Relaxed structures from a DFT study of these cases:
- Si on Ga's site near the interface of amorphous HfO2 on amorphous InGa3Zn2O8
- Si on Ga's site with added H near the interface of amorphous HfO2 on amorphous InGa3Zn2O8

They can include metastable forms and reference structures, such as a clean host or a free molecule. Learned potentials proposed many of the starting structures, and made any amorphous part.

A periodic cell (Ga29HHf40In10O160SiZn20), relaxed in r2SCAN:
261
Lattice="11 0 0 0 11 0 0 0 25.96" pbc="T T T"
O 6.311 8.371 0.027
Ga 0.886 4.811 0.224
O 0.642 1.295 0.36
Ga 1.839 9.329 0.566
O 4.538 5.715 0.748
O 4.288 10.963 0.663
O 0.544 8.042 0.844
O 3.474 8.432 0.925
Zn 4.799 1.861 0.99
O 10.305 5.811 0.958
In 9.739 2.432 1.091
O 7.733 9.931 1.337
Zn 7.316 0.834 1.715
O 1.861 5.503 1.694
O 7.202 5.852 1.728
Zn 7.108 7.955 1.807
In 9.825 9.783 1.825
O 1.076 10.35 1.944
Ga 1.423 1.286 2.106
O 6.249 2.606 2.145
Zn 5.739 4.553 2.102
Ga 4.526 9.754 2.096
O 3.18 2.011 2.158
O 0.614 3.038 2.335
Ga 0.538 6.769 2.289
O 9.061 7.759 2.362
O 9.374 0.839 2.45
In 3.495 6.754 2.48
O 8.922 3.724 2.568
Ga 8.916 5.618 2.557
Zn 2.671 3.821 2.687
O 5.796 0.046 2.949
O 5.256 8.065 2.879
O 1.738 7.857 3.175
O 4.262 4.894 3.383
O 3.387 10.157 3.496
Zn 7.58 2.857 3.641
O 10.615 5.788 3.566
Zn 4.081 1.008 3.695
Ga 1.545 9.673 3.747
Ga 0.185 4.058 3.857
O 1.212 0.761 4.039
O 10.32 9.636 3.986
O 8.2 6.075 4.319
Ga 6.775 10.667 4.438
In 10.111 0.775 4.482
O 1.921 4.203 4.545
In 9.081 7.971 4.53
Ga 5.463 7.894 4.735
O 7.122 8.908 4.705
O 8.034 1.019 4.888
O 3.483 6.875 4.89
O 10.294 2.905 4.978
O 6.602 3.607 5.076
O 3.713 2.041 5.212
Ga 3.461 5.024 5.157
Ga 7.212 5.226 5.57
O 1.627 9.335 5.608
O 5.923 6.491 5.795
O 5.87 0.309 5.902
In 1.91 1.379 5.968
Ga 2.731 8.003 6.112
Zn 5.092 2.923 6.162
O 4.538 8.742 6.306
O 10.836 0.388 6.514
O 9.778 7.923 6.514
Ga 7.474 1.149 6.725
Ga 10.476 3.408 6.727
Zn 0.044 9.38 6.741
O 4.06 4.527 6.836
O 10.819 5.199 6.784
Ga 4.722 10.449 7.023
O 8.062 5.164 7.232
O 3.066 0.187 7.349
O 1.056 2.678 7.373
Ga 9.43 6.385 7.437
Zn 5.651 7.384 7.454
O 6.351 2.36 7.558
O 9.118 2.415 7.56
O 1.954 7.409 7.671
O 8.374 10.837 7.728
Ga 9.99 0.737 8.197
Zn 1.028 5.672 8.182
O 7.324 7.811 8.316
O 5.778 10.519 8.502
In 7.701 3.636 8.711
Ga 4.258 4.752 8.749
O 0.459 10.08 8.679
Ga 7.376 9.589 8.832
O 4.508 6.722 8.881
Ga 2.257 10.566 8.875
Zn 5.5 1.516 9.132
Zn 1.796 2.792 9.085
O 10.16 5.985 9.121
O 3.81 2.964 9.18
Ga 2.803 7.443 9.372
O 3.419 9.257 9.44
O 6.052 4.727 9.479
H 9.683 8.216 9.459
O 2.365 5.498 9.593
O 2.028 0.946 10.039
O 9.968 1.22 10.009
O 7.136 2.133 10.136
In 6.444 6.717 10.123
Ga 10.867 8.914 10.066
O 8.456 10.09 10.357
O 6.22 8.836 10.521
O 8.818 4.207 10.592
Si 9.512 5.728 10.606
O 1.389 7.928 10.587
O 4.798 0.657 10.689
O 0.963 3.364 10.722
Ga 4.678 9.857 10.714
Ga 8.258 0.897 10.932
O 8.364 6.776 10.96
Zn 0.497 0.656 11.121
In 3.483 2.097 11.2
Ga 1.771 4.94 11.416
O 10.773 5.592 11.638
Zn 7.277 3.386 11.74
O 3.438 4.089 11.764
Ga 7.534 9.299 11.776
O 0.124 9.753 11.791
O 5.287 6.549 11.862
In 10.292 3.131 12.081
O 7.045 0.004 12.355
O 4.237 9.263 12.381
O 8.533 1.979 12.467
Ga 4.811 4.975 12.53
Ga 1.141 8.136 12.483
O 1.991 6.4 12.762
O 0.215 1.345 12.931
O 3.022 1.187 13.005
O 6.023 3.72 13.089
Zn 5.546 7.988 13.156
O 7.472 8.275 13.219
O 1.101 3.908 13.287
Zn 10.444 10.549 13.435
O 10.578 7.627 13.489
Zn 3.379 10.338 13.631
O 9.499 4.327 13.699
Hf 0.041 5.666 13.85
Hf 1.778 2.247 14.107
O 2.09 8.661 14.074
Hf 7.314 0.863 14.15
O 4.237 5.304 14.294
Zn 8.95 8.031 14.409
O 8.862 10.69 14.611
Hf 3.097 6.931 14.665
O 5.647 1.865 15.015
O 4.884 7.91 14.961
Hf 5.233 3.812 15.235
O 0.279 10.478 15.162
O 8.566 2.158 15.312
O 1.548 5.739 15.266
O 6.188 10.459 15.303
O 3.125 3.013 15.487
O 3.068 10.779 15.475
O 6.974 4.92 15.636
Hf 8.83 4.182 15.673
O 10.002 5.882 15.655
O 0.703 1.914 15.775
Hf 9.972 0.822 16.068
O 8.049 7.957 16.072
Hf 1.534 9.383 16.18
Hf 4.728 0.527 16.356
Hf 6.181 8.691 16.397
O 2.69 7.617 16.596
O 10.974 8.038 16.806
O 10.994 3.981 17
Hf 0.616 6.099 17.036
Hf 1.876 2.955 17.201
O 5.258 3.944 17.23
O 4.764 9.733 17.543
O 9.938 10.359 17.519
O 5.48 7.14 17.602
O 6.077 1.131 17.749
O 8.412 4.244 17.667
O 3.528 1.721 17.845
Hf 9.101 8.439 17.797
O 9.583 1.801 17.861
Hf 6.764 5.503 17.868
O 2.115 10.023 17.936
O 2.167 4.822 17.989
O 7.35 9.522 18.049
Hf 3.649 8.039 18.429
O 1.079 1.695 18.629
O 8.198 6.769 18.667
Hf 10.05 3.607 18.833
Hf 5.282 2.731 18.892
O 10.741 5.717 18.885
O 1.684 7.503 19.056
Hf 10.173 0.415 19.235
Hf 2.698 0.425 19.351
Hf 6.568 10.948 19.365
O 6.127 4.646 19.539
O 10.113 8.366 19.588
O 3.852 6.372 19.653
O 6.98 2.04 19.884
Hf 1.791 5.594 19.914
O 4.672 0.891 20.021
O 3.45 9.385 20.046
O 8.854 4.472 20.224
O 0.819 10.7 20.212
O 8.476 10.77 20.169
O 0.75 3.866 20.281
Hf 9.451 6.43 20.436
O 9.887 2.056 20.453
O 4.154 3.389 20.46
Hf 0.913 8.702 20.56
O 6.222 9.748 21.026
O 2.375 1.549 21.152
Hf 4.737 5.278 21.206
Hf 7.637 3.264 21.323
O 0.396 6.715 21.293
O 8.078 7.639 21.337
Hf 0.578 2.29 21.518
O 2.666 5.548 21.746
Hf 4.416 9.01 21.872
Hf 8.184 9.578 21.862
Hf 4.208 1.975 22.044
O 6.627 4.868 22.046
O 5.317 7.145 22.016
O 10.32 9.402 21.988
O 2.32 8.388 22.112
O 9.127 5.632 22.446
O 6.223 2.119 22.529
O 4.231 10.925 22.533
O 4.237 3.947 22.928
O 8.706 2.786 22.973
Hf 7.261 6.633 22.959
O 0.479 3.462 23.123
Hf 1.661 6.72 23.086
O 0.453 0.911 23.232
O 7.266 8.659 23.532
O 8.726 10.728 23.522
Hf 10.728 10.125 23.789
Hf 9.66 4.364 23.902
O 3.183 1.681 24.035
O 0.387 8.167 23.995
O 4.302 8.885 24.026
Hf 7.114 2.168 24.416
O 3.136 6.332 24.411
O 0.343 5.753 24.521
O 5.828 5.939 24.492
Hf 3.939 10.822 24.565
O 6.088 0.271 24.692
Hf 1.278 2.165 24.659
O 8.535 6.487 24.723
Hf 4.159 4.458 24.815
O 1.929 10.246 24.95
O 8.053 3.879 25.112
Hf 7.532 9.939 25.172
O 5.439 2.972 25.41
Hf 10.228 7.316 25.406
Hf 4.667 7.428 25.376
O 10.695 3.469 25.531
O 2.349 3.797 25.493
O 9.639 9.374 25.526
Zn 7.232 5.45 25.834
O 8.223 1.231 25.889

A periodic cell (Ga29HHf40In10O160SiZn20, charge +2), relaxed in r2SCAN:
261
Lattice="11 0 0 0 11 0 0 0 25.96" pbc="T T T"
Ga 0.871 4.912 0.137
O 0.645 1.476 0.521
Ga 1.815 9.44 0.576
O 4.374 10.992 0.664
O 4.509 5.76 0.798
O 10.294 5.892 0.92
O 0.44 8.213 0.87
O 3.422 8.493 0.929
Zn 4.858 1.889 0.974
In 9.732 2.476 1.08
O 7.741 9.97 1.283
O 1.841 5.653 1.595
Zn 7.327 0.849 1.72
O 7.208 5.873 1.713
Zn 7.113 7.995 1.748
In 9.826 9.837 1.824
O 1.091 10.453 1.972
O 3.241 2.044 2.136
O 6.239 2.696 2.143
Zn 5.691 4.62 2.056
Ga 4.55 9.828 2.119
Ga 1.467 1.376 2.22
Zn 2.709 3.927 2.322
Ga 0.497 6.863 2.251
O 9.041 7.801 2.355
O 9.36 0.901 2.48
In 3.462 6.86 2.494
O 0.854 3.213 2.598
O 8.959 3.744 2.557
Ga 8.921 5.63 2.555
O 5.296 8.14 2.822
O 5.83 0.124 3.014
O 1.691 7.915 3.203
O 4.091 4.868 3.385
O 3.39 10.223 3.507
Zn 7.56 2.939 3.603
O 10.621 5.864 3.552
Zn 4.089 1.09 3.724
Ga 1.518 9.742 3.738
Ga 0.308 4.221 4.05
O 10.339 9.699 3.994
O 1.197 0.825 4.093
O 8.219 6.055 4.33
In 10.107 0.876 4.508
In 9.092 7.985 4.482
Ga 6.78 10.719 4.52
Ga 5.529 7.919 4.677
O 7.149 8.949 4.728
O 3.616 7.019 4.784
O 8.063 1.03 4.99
O 10.341 3.054 5.109
O 6.642 3.575 5.125
O 3.627 2.127 5.233
O 1.704 4.876 5.202
Ga 3.568 5.145 5.193
Ga 7.256 5.202 5.6
O 1.68 9.468 5.619
O 5.917 6.446 5.688
O 5.878 0.356 6.003
Ga 2.874 8.18 6.007
In 1.903 1.297 6.056
Zn 5.092 2.898 6.175
O 4.652 8.789 6.307
O 9.894 7.853 6.391
O 10.807 0.399 6.553
Zn 0.007 9.406 6.639
Ga 7.516 1.188 6.812
Zn 1.1 5.88 6.756
Ga 10.45 3.432 6.91
O 4.135 4.544 6.867
Ga 4.755 10.449 7.122
O 1.055 2.652 7.415
O 7.909 5.241 7.361
O 10.498 5.193 7.421
Zn 5.741 7.307 7.371
O 3.077 0.162 7.454
O 2.11 7.332 7.463
O 6.331 2.372 7.625
Ga 9.124 6.681 7.627
O 9.104 2.38 7.692
O 8.364 10.836 7.841
O 7.481 7.76 8.143
Ga 10.008 0.674 8.288
O 5.802 10.409 8.621
O 0.345 10.019 8.687
In 7.669 3.654 8.775
Ga 4.201 4.724 8.78
O 4.586 6.735 8.774
Ga 7.452 9.472 8.841
Ga 2.185 10.479 8.934
Zn 1.805 2.764 9.12
O 10.14 7.276 9.118
Zn 5.544 1.484 9.183
O 3.791 2.927 9.313
Ga 2.77 7.355 9.272
O 3.418 9.19 9.398
H 10.694 6.572 9.484
O 5.967 4.613 9.633
O 2.62 5.505 9.722
O 1.984 0.875 10.106
O 7.246 1.984 10.123
Ga 10.67 8.859 10.052
O 9.972 1.086 10.177
In 6.201 6.62 10.192
O 8.811 9.53 10.241
O 0.766 3.519 10.53
O 1.352 7.918 10.459
O 6.329 8.748 10.489
Ga 4.772 9.818 10.602
O 4.923 0.632 10.778
O 8.65 4.24 10.787
Ga 8.314 0.737 11.021
O 8.154 6.847 11.012
Ga 1.613 5.012 11.245
In 3.503 1.982 11.259
Zn 0.61 0.375 11.35
O 10.684 5.804 11.484
Si 9.067 5.642 11.566
Zn 7.035 3.214 11.705
Ga 7.794 8.794 11.732
In 10.232 2.887 11.795
O 0.053 9.61 11.803
O 4.96 6.495 11.858
O 2.939 3.829 12.183
O 4.238 9.318 12.285
O 7.534 10.628 12.295
Ga 1.222 8.093 12.352
O 8.397 1.988 12.527
Ga 4.424 4.915 12.515
O 1.914 6.299 12.693
O 0.263 1.403 12.879
O 5.711 3.669 12.921
O 2.945 1.121 13.052
Zn 5.415 8.031 13.1
O 8.886 5.375 13.174
O 7.342 8.047 13.329
O 0.363 3.883 13.367
O 10.615 7.747 13.433
Zn 3.315 10.295 13.62
Hf 10.981 5.817 13.768
Zn 10.204 9.577 13.753
Hf 1.722 2.437 13.918
O 2.153 8.587 13.975
Hf 7.452 0.736 14.118
O 4.238 5.317 14.336
Zn 7.932 6.59 14.485
Hf 3.108 6.937 14.713
O 8.887 10.578 14.787
O 5.804 1.845 14.916
O 4.896 7.881 14.97
O 0.403 10.441 15.026
Hf 5.267 3.772 15.143
O 8.704 2.093 15.201
O 1.501 5.72 15.199
O 6.176 10.418 15.225
O 3.223 2.982 15.384
O 7.136 4.875 15.48
O 9.927 5.698 15.54
O 3.183 10.568 15.537
O 0.823 1.931 15.653
Hf 8.943 3.962 15.944
Hf 10.131 0.75 15.978
O 7.857 7.564 16.202
Hf 1.531 9.361 16.213
Hf 4.777 0.562 16.262
Hf 6.189 8.705 16.389
O 2.693 7.611 16.598
O 10.952 7.904 16.709
O 10.925 3.915 16.977
Hf 0.587 5.986 16.987
Hf 1.947 2.912 17.111
O 5.357 3.994 17.134
O 10.201 10.278 17.43
O 6.126 1.208 17.645
O 5.433 7.201 17.647
Hf 9.143 8.363 17.705
O 4.919 9.838 17.665
O 3.575 1.74 17.765
O 9.626 1.756 17.784
O 8.36 4.18 17.755
Hf 6.76 5.613 17.832
O 2.132 4.792 17.927
O 7.506 9.581 17.859
O 2.189 9.964 17.948
O 1.143 1.701 18.535
Hf 3.632 8.083 18.455
O 8.228 6.751 18.709
Hf 5.322 2.779 18.826
Hf 10.132 3.546 18.921
O 10.746 5.669 18.874
O 1.67 7.514 19.055
Hf 10.148 0.346 19.168
Hf 6.518 10.923 19.204
Hf 2.729 0.441 19.305
O 6.127 4.728 19.484
O 10.103 8.368 19.518
O 3.811 6.369 19.616
O 6.971 2.074 19.838
O 4.686 0.919 19.941
Hf 1.784 5.601 19.892
O 3.442 9.413 20.063
O 8.429 10.761 20.059
O 0.82 10.721 20.162
O 0.784 3.83 20.295
O 8.927 4.441 20.281
O 9.967 1.991 20.4
O 4.19 3.409 20.417
Hf 9.443 6.437 20.45
Hf 0.899 8.724 20.534
O 6.181 9.739 20.889
O 2.404 1.522 21.127
Hf 4.722 5.312 21.173
Hf 7.583 3.292 21.3
O 0.384 6.729 21.276
O 8.066 7.654 21.33
Hf 0.612 2.224 21.532
O 2.653 5.579 21.726
Hf 8.108 9.608 21.775
Hf 4.42 9.05 21.875
O 10.276 9.419 21.918
Hf 4.229 2.004 22.009
O 6.614 4.918 22.012
O 5.272 7.168 22
O 2.305 8.428 22.087
O 6.227 2.161 22.52
O 9.101 5.695 22.509
O 4.296 10.97 22.537
O 8.735 2.771 22.891
O 4.228 3.973 22.89
Hf 7.215 6.688 22.968
O 0.554 3.432 23.129
Hf 1.662 6.77 23.061
O 0.434 0.929 23.263
O 7.089 8.751 23.418
O 8.666 10.743 23.443
Hf 10.653 10.148 23.717
Hf 9.725 4.312 23.799
O 3.203 1.737 24.02
O 0.417 8.245 23.996
O 4.216 8.925 24.043
Hf 7.131 2.227 24.402
O 3.104 6.339 24.413
O 0.299 5.809 24.459
O 5.78 5.968 24.503
Hf 3.972 10.878 24.57
O 6.116 0.336 24.692
Hf 1.312 2.146 24.715
Hf 4.163 4.482 24.768
O 8.419 6.792 24.758
O 8.065 4.001 24.974
O 1.937 10.45 25.019
Hf 7.499 9.928 25.107
O 5.463 3.029 25.394
Hf 10.201 7.389 25.374
Hf 4.606 7.468 25.392
O 10.696 3.526 25.52
O 2.356 3.824 25.539
O 9.605 9.454 25.453
Zn 7.271 5.532 25.802
O 8.233 1.359 25.904
O 6.262 8.414 25.951

A periodic cell (Ga29HHf40In10O160SiZn20, charge +2), relaxed in r2SCAN:
261
Lattice="11 0 0 0 11 0 0 0 25.96" pbc="T T T"
O 6.293 8.419 0.012
Ga 0.877 4.914 0.166
O 0.633 1.431 0.473
Ga 1.825 9.419 0.564
O 4.344 10.965 0.645
O 4.535 5.762 0.732
Zn 4.836 1.861 0.938
O 10.305 5.89 0.948
O 0.481 8.171 0.865
O 3.441 8.475 0.901
In 9.724 2.448 1.075
O 7.763 9.942 1.338
O 1.853 5.617 1.636
Zn 7.337 0.836 1.739
O 7.234 5.875 1.716
Zn 7.142 7.973 1.775
In 9.845 9.804 1.854
Zn 5.745 4.583 1.985
O 1.089 10.422 1.972
O 3.236 2 2.129
O 6.242 2.634 2.115
Ga 4.551 9.783 2.087
Ga 1.457 1.34 2.189
Zn 2.718 3.88 2.344
Ga 0.5 6.841 2.282
In 3.482 6.828 2.422
O 9.094 7.778 2.398
O 9.388 0.873 2.484
O 0.838 3.157 2.54
O 8.927 3.715 2.545
Ga 8.953 5.599 2.551
O 5.309 8.098 2.806
O 5.835 0.065 2.978
O 1.71 7.899 3.192
O 4.21 4.819 3.268
O 3.412 10.185 3.493
Zn 7.525 2.926 3.585
O 10.649 5.798 3.575
Zn 4.126 1.047 3.69
Ga 1.559 9.713 3.75
Ga 0.392 4.17 4.041
O 10.335 9.662 4.037
O 1.228 0.758 4.109
O 8.225 6.044 4.316
In 10.117 0.803 4.512
In 9.126 7.939 4.545
Ga 6.77 10.584 4.459
O 3.633 6.946 4.689
Ga 5.515 7.806 4.659
O 7.135 8.826 4.738
O 8.041 0.901 4.981
O 10.416 2.922 5.035
O 1.921 4.634 5.04
O 6.638 3.535 5.134
Ga 3.74 5.075 5.064
O 3.707 2.1 5.195
Ga 7.317 5.155 5.587
O 1.688 9.346 5.621
O 5.837 6.259 5.652
O 5.804 0.177 5.942
In 1.984 1.298 6.023
Ga 2.817 7.995 5.967
Zn 5.073 2.904 6.215
O 4.615 8.635 6.302
O 9.789 7.881 6.53
O 10.885 0.34 6.612
Ga 7.327 0.997 6.728
Zn 0.084 9.293 6.715
Ga 10.55 3.359 6.803
O 3.965 4.527 6.904
O 10.856 5.125 6.952
Zn 1.786 5.166 7.013
Ga 4.729 10.28 7.136
O 8.138 5.143 7.257
Zn 5.597 7.153 7.335
O 3.105 0.112 7.39
O 1.236 2.752 7.364
O 2.201 7.093 7.439
Ga 9.582 6.352 7.527
O 6.366 2.316 7.578
O 9.238 2.425 7.704
O 8.3 10.755 7.754
Ga 9.865 0.722 8.11
O 7.198 7.623 8.263
O 5.824 10.438 8.614
In 7.746 3.618 8.689
O 0.632 9.598 8.659
Ga 7.429 9.357 8.808
Ga 4.238 4.615 8.893
O 4.604 6.542 8.864
Ga 2.307 10.354 8.877
Zn 5.628 1.44 9.204
Zn 1.774 2.597 9.162
O 3.871 2.79 9.216
Ga 2.854 7.222 9.21
O 3.627 9.112 9.231
O 10.04 6.361 9.276
O 2.466 5.357 9.586
O 6.085 4.534 9.677
O 10.025 0.588 9.983
O 2.101 0.75 10.039
O 7.374 1.964 10.048
O 8.891 9.073 10.02
In 6.412 6.628 10.098
Ga 10.559 9.703 10.123
O 8.853 4.21 10.56
O 6.46 8.821 10.574
Ga 4.875 9.818 10.559
Si 9.516 5.749 10.652
O 0.916 3.204 10.764
O 2.05 7.969 10.832
O 5.096 0.625 10.907
Ga 8.418 0.847 11.039
In 3.645 2.027 11.226
O 8.289 6.676 11.212
H 2.868 8.359 11.238
Ga 1.748 4.845 11.308
Zn 1.102 0.519 11.643
Zn 7.187 3.439 11.596
O 10.826 5.516 11.62
Ga 8.016 8.642 11.698
O 3.379 3.993 11.8
O 5.188 6.56 11.79
O 0.239 9.675 11.84
In 10.271 3.075 12.182
O 4.182 9.213 12.177
O 8.281 10.483 12.259
O 8.284 2.011 12.525
Ga 4.721 4.996 12.5
Ga 1.049 8.038 12.526
O 2.753 0.976 12.785
O 1.934 6.283 12.827
O 10.975 1.257 12.999
O 5.956 3.741 12.987
Zn 5.543 8.006 13.076
O 7.45 8.138 13.348
O 1.061 3.715 13.414
O 10.476 7.512 13.402
Zn 10.065 10.457 13.421
Zn 3.4 10.182 13.592
O 9.489 4.298 13.714
Hf 0.096 5.56 13.846
O 2.04 8.635 14.053
Hf 7.35 0.938 14.193
Hf 1.761 2.046 14.22
O 4.218 5.322 14.286
Zn 8.85 7.541 14.547
Hf 3.042 6.913 14.685
O 4.784 7.976 14.867
O 8.653 10.708 14.931
O 5.676 1.923 14.968
O 0.14 10.483 15.066
O 5.982 10.508 15.121
Hf 5.291 3.877 15.189
O 8.498 2.195 15.329
O 1.515 5.697 15.324
O 2.916 10.963 15.296
O 3.114 2.915 15.452
O 7 4.958 15.575
O 9.932 5.976 15.577
Hf 8.857 4.201 15.728
O 0.646 1.896 15.861
Hf 9.899 0.826 16.129
Hf 1.419 9.448 16.133
O 7.91 7.86 16.181
Hf 4.618 0.615 16.28
Hf 6.096 8.779 16.295
O 2.57 7.672 16.574
O 10.873 8.11 16.77
O 10.89 4.06 16.948
Hf 0.557 6.2 17.046
Hf 1.821 3.025 17.203
O 5.218 4.027 17.167
O 4.638 9.802 17.375
O 5.387 7.239 17.531
O 9.945 10.408 17.58
O 5.972 1.194 17.688
O 8.357 4.334 17.678
O 3.45 1.807 17.842
Hf 6.729 5.634 17.825
Hf 8.993 8.528 17.811
O 2.035 10.169 17.844
O 9.505 1.867 17.889
O 2.089 4.882 17.995
O 7.261 9.651 17.966
Hf 3.587 8.113 18.381
O 1.008 1.846 18.667
O 8.121 6.857 18.717
Hf 5.235 2.833 18.843
Hf 10.017 3.677 18.849
O 10.682 5.778 18.867
O 1.612 7.581 19.016
Hf 6.519 0.061 19.337
Hf 2.65 0.504 19.333
Hf 10.124 0.506 19.275
O 6.043 4.777 19.466
O 3.793 6.473 19.627
O 10.046 8.414 19.578
O 6.936 2.139 19.829
Hf 1.747 5.679 19.913
O 4.636 0.973 19.994
O 3.434 9.479 19.97
O 8.802 4.536 20.21
O 0.789 10.767 20.19
O 8.419 10.845 20.152
O 0.685 3.973 20.325
O 4.126 3.462 20.428
Hf 9.402 6.487 20.439
O 9.841 2.141 20.495
Hf 0.837 8.766 20.538
O 6.178 9.816 20.974
O 2.342 1.621 21.149
Hf 4.718 5.357 21.157
Hf 7.627 3.301 21.322
O 0.36 6.787 21.288
O 8.045 7.701 21.345
Hf 0.558 2.381 21.541
O 2.647 5.623 21.728
Hf 4.377 9.077 21.827
Hf 8.114 9.643 21.846
Hf 4.192 2.043 22.011
O 6.609 4.927 21.994
O 5.283 7.213 21.998
O 10.267 9.471 21.962
O 2.295 8.462 22.05
O 9.096 5.677 22.448
O 6.216 2.174 22.511
O 4.208 10.988 22.509
O 4.223 4.008 22.891
Hf 7.229 6.685 22.948
O 8.706 2.833 22.972
Hf 1.659 6.804 23.063
O 0.501 3.518 23.169
O 0.414 0.986 23.262
O 7.208 8.725 23.512
O 8.671 10.801 23.496
Hf 10.671 10.196 23.756
Hf 9.658 4.413 23.895
O 3.181 1.759 24.033
O 0.405 8.263 23.991
O 4.25 8.943 24
Hf 7.12 2.212 24.401
O 3.116 6.373 24.399
O 0.328 5.834 24.492
O 5.81 5.986 24.475
Hf 3.941 10.888 24.543
O 6.081 0.334 24.672
Hf 1.282 2.195 24.7
O 8.52 6.587 24.715
Hf 4.154 4.502 24.774
O 1.917 10.399 24.987
O 8.051 3.937 25.097
Hf 7.51 9.979 25.162
Hf 4.647 7.491 25.342
O 5.443 3.031 25.392
Hf 10.221 7.4 25.382
O 2.357 3.845 25.545
O 9.607 9.437 25.478
O 10.692 3.542 25.554
Zn 7.242 5.52 25.808
O 8.211 1.276 25.901
